Relaxed crystal structures

LiSc2Os (Fm-3m), relaxed in r2SCAN:
{"group": "Fm-3m", "cell": {"a": 6.512}, "sites": [["Li", "4a", 0, 0, 0], ["Sc", "8c", 0.25, 0.25, 0.25], ["Os", "4b", 0.5, 0.5, 0.5]]}

Sc2RhCu (Pmma), relaxed in r2SCAN:
{"group": "Pmma", "cell": {"a": 4.565, "b": 3.198, "c": 9.198}, "sites": [["Sc", "2e", 0.25, 0, 0.121], ["Sc", "2e", 0.25, 0, 0.6259], ["Rh", "2f", 0.25, 0.5, 0.872], ["Cu", "2f", 0.25, 0.5, 0.3644]]}

Sc2AgHg (Fm-3m), relaxed in r2SCAN:
{"group": "Fm-3m", "cell": {"a": 6.911}, "sites": [["Sc", "8c", 0.25, 0.25, 0.25], ["Ag", "4a", 0, 0, 0], ["Hg", "4b", 0.5, 0.5, 0.5]]}

Sc2OsZn (P4/mmm), relaxed in r2SCAN:
{"group": "P4/mmm", "cell": {"a": 3.271, "c": 6.571}, "sites": [["Sc", "2g", 0, 0, 0.2312], ["Os", "1c", 0.5, 0.5, 0], ["Zn", "1d", 0.5, 0.5, 0.5]]}

Sc2RuCu (P4/mmm), relaxed in r2SCAN:
{"group": "P4/mmm", "cell": {"a": 3.227, "c": 6.421}, "sites": [["Sc", "2g", 0, 0, 0.2394], ["Ru", "1c", 0.5, 0.5, 0], ["Cu", "1d", 0.5, 0.5, 0.5]]}

Sc2OsRh (Fm-3m), relaxed in r2SCAN:
{"group": "Fm-3m", "cell": {"a": 6.408}, "sites": [["Sc", "8c", 0.25, 0.25, 0.25], ["Os", "4a", 0, 0, 0], ["Rh", "4b", 0.5, 0.5, 0.5]]}
